Relaxed crystal structures

MgTaIrZn (F-43m), relaxed in r2SCAN:
{"group": "F-43m", "cell": {"a": 6.249}, "sites": [["Ta", "4a", 0, 0, 0], ["Ir", "4c", 0.25, 0.25, 0.25], ["Zn", "4b", 0.5, 0.5, 0.5], ["Mg", "4d", 0.75, 0.75, 0.75]]}

MgTaCoZn (F-43m), relaxed in r2SCAN:
{"group": "F-43m", "cell": {"a": 6.08}, "sites": [["Ta", "4a", 0, 0, 0], ["Co", "4c", 0.25, 0.25, 0.25], ["Zn", "4b", 0.5, 0.5, 0.5], ["Mg", "4d", 0.75, 0.75, 0.75]]}

TaCoZn2 (F-43m), relaxed in r2SCAN:
{"group": "F-43m", "cell": {"a": 6.004}, "sites": [["Ta", "4a", 0, 0, 0], ["Co", "4c", 0.25, 0.25, 0.25], ["Zn", "4b", 0.5, 0.5, 0.5], ["Zn", "4d", 0.75, 0.75, 0.75]]}

MgHfPtZn (F-43m), relaxed in r2SCAN:
{"group": "F-43m", "cell": {"a": 6.404}, "sites": [["Hf", "4a", 0, 0, 0], ["Pt", "4c", 0.25, 0.25, 0.25], ["Zn", "4b", 0.5, 0.5, 0.5], ["Mg", "4d", 0.75, 0.75, 0.75]]}

MgWOsZn (F-43m), relaxed in r2SCAN:
{"group": "F-43m", "cell": {"a": 6.173}, "sites": [["W", "4a", 0, 0, 0], ["Os", "4c", 0.25, 0.25, 0.25], ["Zn", "4b", 0.5, 0.5, 0.5], ["Mg", "4d", 0.75, 0.75, 0.75]]}

MgNbIrZn (F-43m), relaxed in r2SCAN:
{"group": "F-43m", "cell": {"a": 6.256}, "sites": [["Nb", "4a", 0, 0, 0], ["Ir", "4c", 0.25, 0.25, 0.25], ["Zn", "4b", 0.5, 0.5, 0.5], ["Mg", "4d", 0.75, 0.75, 0.75]]}

MgNb2Ir2Zn3 (I-42d), relaxed in r2SCAN:
{"group": "I-42d", "cell": {"a": 6.228, "c": 12.433}, "sites": [["Mg", "4a", 0, 0, 0], ["Zn", "4b", 0, 0, 0.5], ["Ir", "8c", 0, 0, 0.2468], ["Nb", "8d", 0.2574, 0.25, 0.125], ["Zn", "8d", 0.742, 0.25, 0.125]]}

NbIrZn2 (F-43m), relaxed in r2SCAN:
{"group": "F-43m", "cell": {"a": 6.189}, "sites": [["Nb", "4a", 0, 0, 0], ["Ir", "4c", 0.25, 0.25, 0.25], ["Zn", "4b", 0.5, 0.5, 0.5], ["Zn", "4d", 0.75, 0.75, 0.75]]}

Mg2Nb5Ir5Zn3Sb2 (Imm2), relaxed in r2SCAN:
{"group": "Imm2", "cell": {"a": 4.349, "b": 22.136, "c": 6.165}, "sites": [["Zn", "2a", 0, 0, 0], ["Zn", "4d", 0, 0.1926, -0.016], ["Sb", "4d", 0, 0.4014, 0.0136], ["Nb", "2a", 0, 0, 0.4949], ["Nb", "4d", 0, 0.1971, 0.5068], ["Nb", "4d", 0, 0.4066, 0.4984], ["Ir", "2b", 0, 0.5, 0.2475], ["Ir", "4d", 0, 0.2969, 0.2483], ["Ir", "4d", 0, 0.0991, 0.2547], ["Mg", "4d", 0, 0.2978, 0.7312]]}

Li2Mg2Nb5Ir5Zn4Ga2 (Imm2), relaxed in r2SCAN:
{"group": "Imm2", "cell": {"a": 4.374, "b": 21.925, "c": 6.191}, "sites": [["Zn", "2a", 0, 0, 0], ["Ga", "4d", 0, 0.2023, -0.0067], ["Zn", "4d", 0, 0.3995, -0.0146], ["Nb", "2a", 0, 0, 0.4852], ["Nb", "4d", 0, 0.202, 0.4867], ["Nb", "4d", 0, 0.3987, 0.4995], ["Ir", "2b", 0, 0.5, 0.244], ["Ir", "4d", 0, 0.2998, 0.2417], ["Ir", "4d", 0, 0.1028, 0.2397], ["Zn", "2b", 0, 0.5, 0.7395], ["Li", "4d", 0, 0.3003, 0.7442], ["Mg", "4d", 0, 0.0995, 0.7383]]}

MgNbRhZn (F-43m), relaxed in r2SCAN:
{"group": "F-43m", "cell": {"a": 6.25}, "sites": [["Nb", "4a", 0, 0, 0], ["Rh", "4c", 0.25, 0.25, 0.25], ["Zn", "4b", 0.5, 0.5, 0.5], ["Mg", "4d", 0.75, 0.75, 0.75]]}

MgRu2ZnSi2 (P-4m2), relaxed in r2SCAN:
{"group": "P-4m2", "cell": {"a": 4.384, "c": 8.336}, "sites": [["Ru", "1a", 0, 0, 0], ["Ru", "1b", 0.5, 0.5, 0], ["Ru", "2g", 0, 0.5, 0.4951], ["Si", "2g", 0, 0.5, 0.1459], ["Zn", "2g", 0, 0.5, 0.8252], ["Si", "2e", 0, 0, 0.344], ["Mg", "2f", 0.5, 0.5, 0.332]]}
